Relaxed point defects in OTe3Cd4 (I-42m)

Each is one defect in a periodic cell, named by the atoms that it adds and removes. Nearby atoms may have rearranged, and its site needn't be the most stable one. Unless it was free, the lattice is the bulk crystal's, which may come from another functional.

Cd in place of one Te atom (Cd25O6Te17, charge +4), loosely relaxed in r2SCAN+rVV10:
48
Lattice="3.0914 -9.2742 -6.0004 3.0914 9.2742 -6.0004 9.2742 -3.0914 6.0004" pbc="T T T"
Te 6.233 -3.193 -8.872
Te 9.19 0.052 -8.85
Cd 4.091 2.412 -7.721
Cd 8.492 -2.231 -7.605
Cd 4.369 -1.791 -7.429
Cd 4.356 -4.811 -7.123
O 9.44 -3.219 -5.955
Te 6.265 -6.314 -5.837
Cd 4.578 4.406 -4.926
Cd 10.483 -1.676 -4.82
Cd 4.325 -8.065 -4.663
Cd 8.071 -4.416 -4.732
Cd 14.304 -4.387 -4.733
Cd 8.349 2.338 -4.341
Cd 3.92 -2.312 -4.2
Te 3.183 0.088 -3.162
Te 6.313 -2.999 -3.107
Te 9.24 0.067 -3.058
Te 9.201 -6.263 -2.984
Te 3.259 -6.072 -3.011
Te 12.431 -2.973 -2.974
Te 6.103 3.107 -2.985
Te 9.185 6.157 -2.998
Cd 1.361 -1.168 -1.414
Cd 5.052 -4.721 -1.259
Cd 7.382 -1.141 -1.327
Cd 4.89 1.231 -1.269
Cd 10.952 1.519 -1.324
Cd 7.436 -7.429 -1.154
Cd 10.698 -4.872 -1.2
Cd 7.641 4.693 -1.2
Te 9.305 -9.375 -0.126
O 12.377 -6.191 -0.102
Te 3.137 -2.943 -0.058
O 12.34 0.241 -0.075
O 6.3 -5.983 0.037
Te 9.282 -2.837 -0.03
O 0.063 -0.039 -0.021
O 6.144 0.011 0.057
Te 9.299 3.056 0.292
Cd 10.96 -7.609 1.21
Cd 11.199 -1.134 1.193
Cd 7.631 -4.669 1.275
Cd 4.855 -1.19 1.398
Cd 7.425 1.158 1.423
Te 9.344 -6.125 2.935
Te 9.302 -0.141 2.982
Cd 8.022 -1.978 4.635

Cd in place of one Te atom (Cd25O6Te17, charge -2), relaxed in r2SCAN+rVV10:
48
Lattice="3.0914 -9.2742 -6.0004 3.0914 9.2742 -6.0004 9.2742 -3.0914 6.0004" pbc="T T T"
Te 9.214 -0.118 -8.974
Te 6.11 3.039 -8.974
Te 6.285 -2.984 -8.896
Cd 4.41 -4.358 -7.362
Cd 8.01 -1.774 -6.81
Cd 4.445 1.852 -6.848
Te 6.17 -6.21 -6.008
Cd 6.198 0.014 -5.997
Te 12.303 -0.047 -6.003
Te 6.186 6.148 -6.004
O 9.396 -3.232 -5.883
Cd 4.363 -1.774 -5.103
Cd 7.956 1.852 -5.08
Cd 4.374 -8.001 -4.672
Cd 7.939 -4.366 -4.67
Cd 14.204 -4.351 -4.648
Cd 10.562 -1.863 -4.584
Cd 4.333 4.42 -4.609
Te 6.092 -3.006 -3.085
Te 3.117 -0.085 -3.054
Te 9.21 0.103 -3.072
Te 9.264 -6.202 -3.03
Te 6.251 3.052 -3.038
Te 9.25 6.166 -3.032
Te 12.486 -2.98 -2.902
Cd 7.429 -7.514 -1.364
Cd 4.917 -4.882 -1.389
Cd 11.123 -4.891 -1.386
Cd 7.473 -1.268 -1.357
Cd 4.892 1.281 -1.35
Cd 11.05 -11.128 -1.269
Cd 1.302 -1.283 -1.29
Cd 11.03 1.273 -1.304
Cd 7.476 4.83 -1.277
O 12.265 -6.294 -0.097
O 6.294 -6.075 -0.111
Te 9.307 -3.061 -0.064
O 0.01 -0.008 0.003
O 6.177 -0.007 -0.037
O 12.258 0.122 0.112
Te 9.315 3.105 0.072
Cd 11.072 -7.551 1.254
Cd 7.527 -4.871 1.253
Cd 4.869 -1.256 1.262
Cd 11.089 -1.296 1.338
Cd 7.457 1.253 1.257
Te 9.294 -6.205 2.985
Te 9.248 -0.024 3.018

Cd in place of one Te atom (Cd25O6Te17, charge +3, atomic moments summing to 0.5 μB), loosely relaxed in r2SCAN+rVV10:
48
Lattice="3.0914 -9.2742 -6.0004 3.0914 9.2742 -6.0004 9.2742 -3.0914 6.0004" pbc="T T T"
Te 6.15 -3.133 -8.931
Te 9.192 0.061 -8.866
Cd 4.033 2.296 -7.691
Cd 8.422 -2.227 -7.632
Cd 4.319 -4.617 -7.209
Cd 4.815 -1.386 -7.027
O 9.403 -3.231 -6.006
Te 6.208 -6.239 -5.92
Cd 4.453 4.417 -4.865
Cd 14.245 -4.357 -4.758
Cd 10.55 -1.784 -4.815
Cd 4.345 -8.03 -4.697
Cd 8.029 -4.402 -4.741
Cd 8.385 2.264 -4.363
Cd 4.069 -2.114 -4.331
Te 9.231 -0.018 -3.087
Te 3.116 0.103 -3.078
Te 6.105 3.047 -3.062
Te 9.2 -6.217 -2.994
Te 6.275 -3.054 -3.042
Te 12.414 -3.09 -2.963
Te 9.218 6.167 -3.013
Te 3.203 -6.154 -2.941
Cd 1.33 -1.233 -1.367
Cd 10.93 1.449 -1.353
Cd 11.105 -11.186 -1.347
Cd 10.925 -4.976 -1.251
Cd 7.392 -1.187 -1.298
Cd 4.886 1.257 -1.255
Cd 7.582 4.696 -1.294
Cd 7.469 -7.433 -1.173
Cd 4.976 -4.767 -1.22
Te 9.307 -9.347 -0.053
O 12.343 -6.239 -0.053
Te 9.342 -2.939 -0.123
O 12.292 0.183 -0.069
O 6.309 -6.004 0.034
Te 3.113 -2.979 0.013
O 0.044 -0.018 -0.023
O 6.149 0.017 0.045
Te 9.274 3.068 0.186
Cd 11.125 -1.193 1.197
Cd 11.044 -7.579 1.265
Cd 7.653 -4.674 1.253
Cd 4.87 -1.182 1.397
Cd 7.423 1.212 1.397
Te 9.318 -6.159 2.949
Te 9.29 -0.097 2.972

Cd in place of one Te atom (Cd25O6Te17, charge -1, atomic moments summing to 0.5 μB), relaxed in r2SCAN+rVV10:
48
Lattice="3.0914 -9.2742 -6.0004 3.0914 9.2742 -6.0004 9.2742 -3.0914 6.0004" pbc="T T T"
O 6.181 -0.002 -11.985
Te 6.254 -2.995 -8.859
Te 6.143 3.006 -8.889
Cd 4.375 -4.377 -7.299
Cd 8.131 -1.738 -7.067
Cd 4.313 1.794 -7.027
Te 6.167 -6.215 -6.001
Cd 6.211 -0.005 -6.002
Te 12.319 -0.046 -5.993
Te 6.178 6.156 -6.007
O 9.353 -3.181 -5.943
O 3.05 3.176 -5.875
Cd 4.261 -1.696 -5.076
Cd 8.066 1.766 -5.048
Cd 4.354 -7.996 -4.676
Cd 14.213 -4.361 -4.651
Cd 7.93 -4.345 -4.706
Cd 10.545 -1.851 -4.613
Cd 4.377 4.413 -4.581
Te 6.077 -2.959 -3.154
Te 9.254 -6.168 -3.058
Te 6.283 2.994 -3.08
Te 6.198 -9.307 -3.021
Te 3.092 -0.048 -3.025
Te 9.26 0.079 -3.023
Te 12.378 3.072 -2.982
Te 9.243 6.163 -3.011
Te 12.421 -3.061 -2.935
Cd 4.959 -4.834 -1.375
Cd 7.463 -1.279 -1.368
Cd 11.055 -11.125 -1.281
Cd 7.485 -7.466 -1.332
Cd 11.068 -4.93 -1.33
Cd 1.289 -1.273 -1.28
Cd 4.899 1.284 -1.342
Cd 7.465 4.81 -1.289
Cd 11.058 1.285 -1.245
O 6.297 -6.065 -0.097
O 12.241 -6.304 -0.04
Te 9.292 -3.056 -0.039
O 6.178 -0.015 -0.042
Te 9.303 3.104 0.081
Cd 4.897 -1.296 1.243
Cd 11.06 -7.573 1.326
Cd 7.526 -4.866 1.285
Cd 11.071 -1.275 1.349
Cd 7.441 1.25 1.264
Te 9.234 -0.004 3.021

One interstitial Cd atom (Cd65O16Te48, charge +2), relaxed in r2SCAN+rVV10:
129
Lattice="0 -12.3656 -12.0009 -12.3656 0 -12.0009 12.3656 0 -12.0009" pbc="T T T"
Cd -1.77 -10.556 -31.274
Cd -4.325 -10.5 -28.693
Cd 1.821 -10.532 -28.709
Cd -1.803 -7.969 -28.73
Te 3.085 -12.362 -27.014
Te -3.107 -12.341 -26.988
Te -0.015 -9.269 -27.018
Cd -4.924 -7.494 -25.355
Cd -1.205 -4.972 -25.374
Cd -7.434 -11.113 -25.326
Cd -1.274 -11.071 -25.288
Cd 4.851 -11.026 -25.309
Cd 1.306 -7.479 -25.325
O -6.185 -12.361 -24.001
O 0.002 -12.35 -24.004
O 6.145 -12.313 -24.02
Te -3.112 -9.253 -24.013
Te 3.079 -9.254 -23.967
O 0.023 -6.196 -24.025
Cd -11.031 -11.019 -22.751
Cd 7.439 -11.045 -22.751
Cd -7.53 -7.516 -22.758
Cd -1.268 -7.474 -22.766
Cd -5.057 -5.038 -22.778
Cd 1.295 -4.905 -22.76
Cd -1.158 -1.125 -22.797
Cd -4.906 -11.088 -22.708
Cd 1.266 -11.08 -22.696
Cd 4.901 -7.438 -22.695
Cd -3.105 -3.075 -21.334
Te -9.29 -12.355 -21.021
Te -3.092 -12.359 -21.018
Te -0.035 -9.257 -21.008
Te 6.204 -9.259 -21.004
Te -6.179 -9.25 -21.028
Te -3.081 -6.128 -21.036
Te 3.084 -6.134 -21.004
Te -0.041 -3.079 -21.039
Cd 4.352 -10.532 -19.355
Cd 1.824 -7.996 -19.359
Cd -1.839 -10.552 -19.299
Cd -7.996 -10.537 -19.31
Cd -10.556 -7.991 -19.307
Cd -4.418 -7.968 -19.286
Cd 8.011 -7.971 -19.292
Cd -7.99 -4.41 -19.275
Cd 4.381 -4.333 -19.294
Cd 1.8 -1.754 -19.279
Cd -1.709 -4.444 -19.053
Cd -4.475 -1.704 -19.041
O 3.088 -9.261 -18.054
Te -6.186 -12.353 -18.035
Te -0.006 -12.353 -18.026
O -9.276 -9.266 -18.017
O -3.124 -9.253 -18.035
O 9.298 -9.269 -18.028
Te -6.171 -6.159 -17.974
Te 6.183 -6.164 -18.019
O -3.094 -3.081 -17.977
O 3.084 -3.049 -18.028
Te -0.019 -0.007 -17.971
Te 6.122 -12.304 -17.913
Te 0.049 -6.219 -17.924
Cd 1.81 -10.535 -16.764
Cd 4.364 -7.983 -16.764
Cd -4.391 -10.548 -16.737
Cd -8.009 -7.998 -16.707
Cd -1.868 -8.019 -16.699
Cd -10.58 -4.376 -16.733
Cd 1.848 -4.303 -16.694
Cd 7.995 -4.349 -16.732
Cd -8.045 -1.86 -16.69
Cd 4.383 -1.784 -16.729
Cd -4.372 -4.363 -16.648
Cd -1.815 -1.805 -16.642
Te 3.101 -12.334 -15.053
Te 0.015 -9.241 -15.053
Te 3.074 -6.187 -15.052
Te -3.084 -12.347 -15.024
Te -6.179 -9.259 -15.012
Te 6.154 -9.28 -15.049
Te -9.273 -6.161 -15.021
Te -3.082 -6.188 -14.985
Te 9.259 -6.168 -15.02
Te -6.201 -3.072 -14.987
Te 0.012 -3.093 -14.979
Te 6.184 -3.082 -15.014
Cd -1.269 -11.025 -13.353
Cd 4.857 -4.901 -13.353
Cd -11.049 -1.253 -13.352
Cd 7.363 -1.155 -13.387
Cd -4.916 -7.458 -13.285
Cd 1.247 -7.417 -13.324
Cd -7.473 -4.904 -13.289
Cd -1.285 -4.893 -13.275
Cd -4.903 -1.276 -13.279
Cd 1.286 -1.26 -13.284
O 0.064 -12.282 -12.086
Te 3.085 -9.268 -12.112
O 6.105 -6.243 -12.085
Te 9.262 -3.069 -12.14
Te -3.08 -9.274 -12.005
O -6.193 -6.178 -12.004
O -0.003 -6.174 -11.996
Te -9.289 -3.065 -12.014
Te -3.095 -3.083 -12.006
Te 3.101 -3.094 -12.004
Cd 4.878 -1.246 -10.757
Cd -1.282 -7.443 -10.7
Cd -4.91 -4.897 -10.722
Cd 1.268 -4.894 -10.701
Cd -7.458 -1.271 -10.705
Cd -1.281 -1.266 -10.724
Te -0.007 -9.283 -9.021
Te -3.1 -6.168 -9.013
Te 3.102 -6.174 -9.021
Te -6.179 -3.083 -9.016
Te -0.011 -3.079 -9.017
Te 6.214 -3.069 -9.031
Te 3.086 -0.019 -9.006
Te 9.255 -0.027 -9.028
Cd -1.824 -4.354 -7.311
Cd -4.369 -1.804 -7.311
Cd 1.794 -1.826 -7.296
Te -0.007 -6.174 -6.037
O -3.094 -3.077 -6.018
O 3.089 -3.113 -6.03
Cd -1.818 -1.798 -4.737
Te -0.01 -3.068 -3.018
